Relaxed structures from a DFT study of atomic Cl adsorbed on Si(110), with one H on each top Si atom

They can include metastable forms and reference structures, such as a clean host or a free molecule. Learned potentials proposed many of the starting structures, and made any amorphous part.

A slab (ClH24Si60, net moment 1 μB), relaxed in r2SCAN+rVV10 with the first 24 atoms held:
85
Lattice="11.531 0 0 0 10.8715 0 0 0 27" pbc="T T F"
H 0 0.874 5
H 3.844 0.874 5
H 7.687 0.874 5
H 1.922 3.203 5
H 5.766 3.203 5
H 9.609 3.203 5
H 0 6.309 5
H 3.844 6.309 5
H 7.687 6.309 5
H 1.922 8.639 5
H 5.766 8.639 5
H 9.609 8.639 5
Si 0 0 6.214
Si 3.844 0 6.214
Si 7.687 0 6.214
Si 1.922 4.077 6.214
Si 5.766 4.077 6.214
Si 9.609 4.077 6.214
Si 0 5.436 6.214
Si 3.844 5.436 6.214
Si 7.687 5.436 6.214
Si 1.922 9.513 6.214
Si 5.766 9.513 6.214
Si 9.609 9.513 6.214
Si 3.844 1.366 8.117
Si 7.689 1.36 8.13
Si 11.53 1.36 8.129
Si 1.92 2.72 8.132
Si 5.768 2.72 8.132
Si 9.609 2.721 8.131
Si 3.844 6.794 8.13
Si 7.689 6.795 8.129
Si 11.529 6.795 8.129
Si 1.921 8.151 8.129
Si 5.767 8.151 8.129
Si 9.609 8.156 8.13
Si 0 0.001 10.049
Si 7.688 0.001 10.049
Si 1.918 9.512 10.046
Si 5.769 9.512 10.046
Si 3.844 10.857 10.021
Si 1.919 4.082 10.05
Si 5.768 4.082 10.05
Si 9.609 4.079 10.053
Si 3.844 5.437 10.052
Si 7.69 5.444 10.054
Si 11.528 5.444 10.054
Si 9.609 9.513 10.052
Si 3.844 1.407 11.86
Si 0.003 1.356 11.971
Si 7.684 1.356 11.971
Si 1.917 2.721 11.977
Si 5.77 2.721 11.977
Si 9.609 2.711 11.968
Si 0.005 6.806 11.975
Si 3.844 6.797 11.971
Si 7.682 6.806 11.975
Si 1.933 8.168 11.972
Si 5.755 8.168 11.972
Si 9.609 8.162 11.978
Si 0.008 0.004 13.89
Si 7.679 0.004 13.89
Si 1.925 4.089 13.888
Si 5.762 4.089 13.888
Si 9.609 4.081 13.873
Si 3.844 5.436 13.886
Si 7.689 5.425 13.879
Si 11.529 5.425 13.879
Si 9.609 9.54 13.884
Si 1.853 9.426 13.961
Si 5.835 9.426 13.961
H 3.844 1.032 14.607
Si 3.844 10.421 14.738
H 1.558 8.417 15.025
H 6.129 8.417 15.025
H 0.002 0.882 15.098
H 7.686 0.882 15.098
H 1.927 3.214 15.1
H 5.761 3.214 15.1
H 9.609 3.211 15.088
H 3.844 6.317 15.094
H 7.703 6.283 15.102
H 11.516 6.283 15.102
H 9.609 8.666 15.096
Cl 3.844 10.086 16.799

A slab (ClH24Si60, net moment 1 μB), relaxed in r2SCAN+rVV10 with the first 24 atoms held:
85
Lattice="11.531 0 0 0 10.8715 0 0 0 27" pbc="T T F"
H 0 0.874 5
H 3.844 0.874 5
H 7.687 0.874 5
H 1.922 3.203 5
H 5.766 3.203 5
H 9.609 3.203 5
H 0 6.309 5
H 3.844 6.309 5
H 7.687 6.309 5
H 1.922 8.639 5
H 5.766 8.639 5
H 9.609 8.639 5
Si 0 0 6.214
Si 3.844 0 6.214
Si 7.687 0 6.214
Si 1.922 4.077 6.214
Si 5.766 4.077 6.214
Si 9.609 4.077 6.214
Si 0 5.436 6.214
Si 3.844 5.436 6.214
Si 7.687 5.436 6.214
Si 1.922 9.513 6.214
Si 5.766 9.513 6.214
Si 9.609 9.513 6.214
Si 3.845 1.362 8.129
Si 7.687 1.357 8.13
Si 11.53 1.362 8.129
Si 1.922 2.719 8.13
Si 5.768 2.718 8.129
Si 9.607 2.718 8.129
Si 3.846 6.793 8.132
Si 7.687 6.792 8.131
Si 11.529 6.793 8.132
Si 1.922 8.147 8.117
Si 5.767 8.153 8.13
Si 9.608 8.153 8.13
Si 3.847 0.001 10.046
Si 11.528 0.001 10.046
Si 1.922 9.527 10.021
Si 5.766 9.512 10.049
Si 9.609 9.512 10.049
Si 7.688 0 10.052
Si 1.922 4.076 10.052
Si 5.768 4.069 10.054
Si 9.607 4.069 10.054
Si 3.846 5.431 10.05
Si 7.688 5.434 10.053
Si 11.529 5.431 10.05
Si 1.922 8.106 11.861
Si 0.011 1.345 11.972
Si 3.833 1.345 11.972
Si 7.688 1.351 11.978
Si 1.922 2.716 11.971
Si 5.761 2.707 11.975
Si 9.614 2.707 11.975
Si 3.848 6.793 11.977
Si 7.688 6.802 11.968
Si 11.527 6.793 11.977
Si 5.762 8.158 11.971
Si 9.613 8.158 11.971
Si 1.922 4.077 13.886
Si 5.768 4.088 13.879
Si 9.607 4.088 13.879
Si 0.003 5.424 13.888
Si 3.841 5.424 13.888
Si 7.688 5.433 13.873
Si 5.758 9.51 13.89
Si 9.617 9.51 13.89
Si 7.688 10.845 13.884
Si 3.914 0.089 13.962
Si 11.462 0.089 13.961
H 1.922 8.486 14.611
Si 1.922 9.969 14.742
H 4.21 1.1 15.023
H 11.165 1.1 15.023
H 7.688 0.847 15.096
H 1.922 3.196 15.094
H 5.781 3.231 15.102
H 9.594 3.23 15.102
H 0.005 6.299 15.1
H 3.839 6.299 15.1
H 7.688 6.302 15.088
H 5.763 8.631 15.099
H 9.612 8.631 15.099
Cl 1.922 10.308 16.802

A slab (ClH24Si60, net moment 1 μB), relaxed in r2SCAN+rVV10 with the first 24 atoms held:
85
Lattice="11.531 0 0 0 10.8715 0 0 0 27" pbc="T T F"
H 0 0.874 5
H 3.844 0.874 5
H 7.687 0.874 5
H 1.922 3.203 5
H 5.766 3.203 5
H 9.609 3.203 5
H 0 6.309 5
H 3.844 6.309 5
H 7.687 6.309 5
H 1.922 8.639 5
H 5.766 8.639 5
H 9.609 8.639 5
Si 0 0 6.214
Si 3.844 0 6.214
Si 7.687 0 6.214
Si 1.922 4.077 6.214
Si 5.766 4.077 6.214
Si 9.609 4.077 6.214
Si 0 5.436 6.214
Si 3.844 5.436 6.214
Si 7.687 5.436 6.214
Si 1.922 9.513 6.214
Si 5.766 9.513 6.214
Si 9.609 9.513 6.214
Si 0 1.359 8.128
Si 3.844 1.359 8.128
Si 7.687 1.361 8.128
Si 1.922 2.716 8.123
Si 5.765 2.719 8.129
Si 9.61 2.719 8.129
Si 0 6.795 8.13
Si 3.844 6.795 8.13
Si 7.687 6.795 8.129
Si 1.922 8.154 8.131
Si 5.766 8.154 8.129
Si 9.609 8.153 8.129
Si 0 -0.001 10.047
Si 3.844 -0.001 10.047
Si 7.687 0.004 10.047
Si 1.922 4.078 10.04
Si 5.766 4.078 10.049
Si 9.608 4.078 10.049
Si 7.687 5.437 10.048
Si 5.767 9.515 10.045
Si 9.608 9.515 10.045
Si 0 5.436 10.052
Si 3.844 5.436 10.052
Si 1.922 9.511 10.052
Si 3.85 1.353 11.969
Si 7.688 1.359 11.97
Si 11.525 1.353 11.969
Si 1.922 2.701 11.955
Si 5.766 2.72 11.969
Si 9.609 2.72 11.969
Si 3.847 6.803 11.967
Si 7.688 6.796 11.968
Si 11.528 6.803 11.967
Si 1.922 8.159 11.98
Si 5.77 8.161 11.968
Si 9.605 8.161 11.968
Si 1.922 4.143 13.782
Si 5.77 4.081 13.885
Si 9.605 4.08 13.885
Si 3.856 5.432 13.886
Si 7.688 5.43 13.881
Si 11.519 5.432 13.886
Si 1.922 9.53 13.89
Si 5.766 9.523 13.881
Si 9.609 9.523 13.881
Si 3.846 10.868 13.886
Si 7.688 10.865 13.883
Si 11.529 10.868 13.885
H 3.853 0.882 15.088
H 7.688 0.871 15.093
H 11.521 0.882 15.088
H 5.768 3.209 15.098
H 9.607 3.209 15.098
H 0.02 6.298 15.102
H 3.824 6.298 15.102
H 7.688 6.304 15.093
H 5.767 8.643 15.089
H 9.608 8.644 15.089
H 1.922 8.653 15.1
H 1.923 3.02 15.828
Cl 1.922 2.516 17.044
